Relaxed surfaces of Cu2CdGeTeSe3 (Cm)

Miller indices refer to the conventional cell with roughly a = 8.4 Å, b = 8.3 Å, c = 7.0 Å, beta = 126.0°. A slab's termination, or an adsorbate's site, needn't be the most stable one. Unless it was free, the lattice is the bulk crystal's, which may come from another functional.

A (001) slab (3 Cd, 6 Cu, 3 Ge, 9 Se and 3 Te atoms), relaxed in r2SCAN with the first 14 atoms held:
24
Lattice="5.8779 0 0 -0.0219 5.8778 0 0 0 31.3418" pbc="T T F"
Se 2.829 3.038 11.449
Te 0.064 5.793 11.528
Cu 1.494 1.595 12.844
Cu 4.266 4.378 12.844
Se 3.018 0.162 14.068
Se 5.706 2.859 14.068
Cd 1.349 4.512 15.535
Ge 4.404 1.469 15.571
Se 5.724 0.153 17.103
Te 2.959 2.908 17.182
Cu 1.284 1.493 18.498
Cu 4.368 4.588 18.498
Se 0.014 3.154 19.722
Se 2.702 5.852 19.722
Cu 4.455 4.346 8.314
Se 0.309 2.927 8.382
Se 2.721 5.769 8.381
Cd 4.359 1.523 9.829
Ge 1.506 4.356 9.917
Cd 4.324 1.552 21.243
Ge 1.414 4.445 21.213
Se 2.555 2.954 22.706
Cu 4.234 4.407 22.949
Te 0.195 0.093 22.952

A (010) slab (3 Cd, 6 Cu, 3 Ge, 9 Se and 3 Te atoms), relaxed in r2SCAN:
24
Lattice="6.9769 0 0 -2.0975 6.7489 0 0 0 26.6057" pbc="T T F"
Se 2.459 0.989 7.098
Cu 0.399 0.64 7.87
Te 1.585 4.241 8.825
Ge 3.277 0.065 9.055
Se 5.633 0.757 9.279
Cd -0.81 3.281 9.692
Se 2.181 0.904 11.063
Cu 4.85 6.713 11.137
Cu 2.191 3.361 11.161
Se 4.511 4.329 11.414
Te 5.934 0.891 13.303
Ge 5.771 3.49 13.303
Se 1.172 4.026 13.303
Cd 1.189 6.695 13.303
Se 4.511 4.329 15.192
Cu 2.191 3.361 15.445
Se 2.181 0.904 15.542
Cu 4.85 6.713 15.468
Cd -0.81 3.281 16.913
Se 5.633 0.757 17.327
Ge 3.277 0.065 17.551
Te 1.585 4.241 17.781
Cu 0.399 0.64 18.735
Se 2.459 0.989 19.507

A (001) slab (3 Cd, 6 Cu, 3 Ge, 9 Se and 3 Te atoms), relaxed in r2SCAN with the first 8 atoms held:
24
Lattice="5.8779 0 0 -0.0219 5.8778 0 0 0 29.8093" pbc="T T F"
Se 5.724 0.153 12.844
Te 2.959 2.908 12.923
Cu 1.284 1.493 14.239
Cu 4.368 4.588 14.239
Se 0.014 3.154 15.463
Se 2.702 5.852 15.463
Cd 4.245 1.627 16.929
Ge 1.4 4.462 16.965
Te 0.533 5.325 7.336
Se 2.375 3.489 7.476
Cu 1.491 1.528 8.521
Cu 4.334 4.382 8.521
Se 3.089 0.177 9.812
Se 5.691 2.788 9.812
Cd 1.352 4.509 11.219
Ge 4.401 1.471 11.329
Se 2.726 3.14 18.501
Te 5.848 0.03 18.573
Cu 1.452 1.657 19.917
Cu 4.204 4.42 19.917
Se 3.005 0.229 21.156
Se 5.639 2.871 21.156
Cd 0.574 5.284 21.986
Ge 4.625 1.248 22.738

A (100) slab (4 Cd, 8 Cu, 4 Ge, 12 Se and 4 Te atoms), relaxed in r2SCAN with the first 16 atoms held:
32
Lattice="6.9769 0 0 0 8.2971 0 0 0 25.4812" pbc="T T F"
Cd 5.798 0 10.611
Cu 2.444 2.184 10.564
Cu 2.444 6.113 10.564
Ge 5.914 4.149 10.71
Se 1.271 4.149 11.323
Te 1.488 0 11.488
Se 4.662 2.245 11.542
Se 4.662 6.052 11.542
Cu 4.884 1.964 13.939
Cu 4.884 6.333 13.939
Cd 1.261 4.149 13.985
Ge 1.377 0 14.084
Se 3.711 0 14.697
Se 0.125 1.904 14.917
Te 3.928 4.149 14.863
Se 0.125 6.393 14.917
Ge 3.369 0 6.799
Se 5.592 0 7.933
Cu 6.929 1.865 7.868
Cd 3.198 4.149 7.927
Cu 6.929 6.432 7.868
Te 5.957 4.149 8.052
Se 2.239 1.8 8.174
Se 2.239 6.497 8.174
Cu 0.346 2.218 17.369
Cu 0.346 6.079 17.369
Cd 3.845 0 17.464
Ge 3.828 4.149 17.478
Se 6.138 4.149 18.178
Se 2.604 2.255 18.271
Se 2.604 6.042 18.271
Te 6.483 0 18.366

A (10-1) slab (4 Cd, 8 Cu, 4 Ge, 12 Se and 4 Te atoms), relaxed in r2SCAN with the first 16 atoms held:
32
Lattice="7.0673 0 0 0 8.2971 0 0 0 25.322" pbc="T T F"
Se 6.786 1.904 10.521
Se 3.491 4.149 10.549
Se 6.786 6.393 10.521
Te 3.398 0 10.805
Cd 0.945 4.149 11.329
Cu 4.563 2.184 11.444
Cu 4.563 6.113 11.444
Ge 0.885 0 11.47
Se 0.993 0 13.881
Se 4.288 2.245 13.853
Se 4.288 6.052 13.853
Te 0.899 4.149 14.137
Cd 5.514 0 14.661
Cu 2.065 1.964 14.775
Ge 5.454 4.149 14.801
Cu 2.065 6.333 14.775
Se 6.098 0 7.152
Se 2.239 2.249 7.243
Se 2.239 6.048 7.243
Te 5.886 4.149 7.26
Cd 3.597 0 7.897
Cu 7.036 1.963 8.067
Ge 3.404 4.149 8.104
Cu 7.036 6.334 8.067
Se 1.82 1.825 17.189
Se 5.523 4.149 17.245
Se 1.82 6.472 17.189
Cd 2.888 4.149 17.415
Cu 6.599 2.085 17.477
Cu 6.599 6.212 17.477
Te 5.273 0 17.55
Ge 2.789 0 18.648

A (010) slab (6 Cd, 12 Cu, 6 Ge, 18 Se and 6 Te atoms), relaxed in r2SCAN:
48
Lattice="8.328 0 0 0.1525 11.3079 0 0 0 27.1665" pbc="T T F"
Se 6.472 10.229 7.175
Se 2.243 9.991 7.61
Cu 4.388 10.821 7.848
Cu 8.474 10.961 7.996
Ge 6.46 3.295 9.06
Te 0.287 6.892 9.292
Cd 6.362 8.621 9.273
Te 4.441 1.458 9.426
Se 4.171 7.078 9.367
Se 8.184 1.476 9.471
Ge 2.295 8.53 9.5
Cd 2.063 2.649 9.991
Se 6.314 4.408 11.305
Cu 4.301 5.757 11.346
Cu 0.017 0.039 11.402
Se 2.249 10.081 11.39
Cu 8.333 5.743 11.549
Cu 4.166 0.075 11.583
Se 6.413 10.115 11.595
Se 2.17 4.548 11.772
Cd 6.225 3.001 13.538
Ge 6.46 8.659 13.502
Te 0.187 1.363 13.587
Se 4.066 1.424 13.592
Te 4.427 7.017 13.579
Se 8.306 7.078 13.574
Cd 2.138 8.655 13.628
Ge 2.22 3.005 13.665
Se 6.41 10.202 15.394
Cu 4.093 0.089 15.618
Se 2.173 4.461 15.572
Cu 0.079 5.729 15.583
Cu 0.06 0.103 15.821
Se 6.337 4.427 15.777
Cu 4.257 5.692 15.764
Se 2.226 10.061 15.862
Cd 6.303 8.303 17.175
Ge 6.383 2.876 17.667
Te 0.353 7.112 17.74
Se 4.096 7.13 17.696
Se 8.259 1.424 17.799
Te 4.375 1.238 17.875
Cd 2.121 2.967 17.894
Ge 2.372 8.949 18.107
Cu 4.234 5.307 19.171
Cu 0.148 5.167 19.319
Se 6.331 4.337 19.557
Se 2.232 4.575 19.992
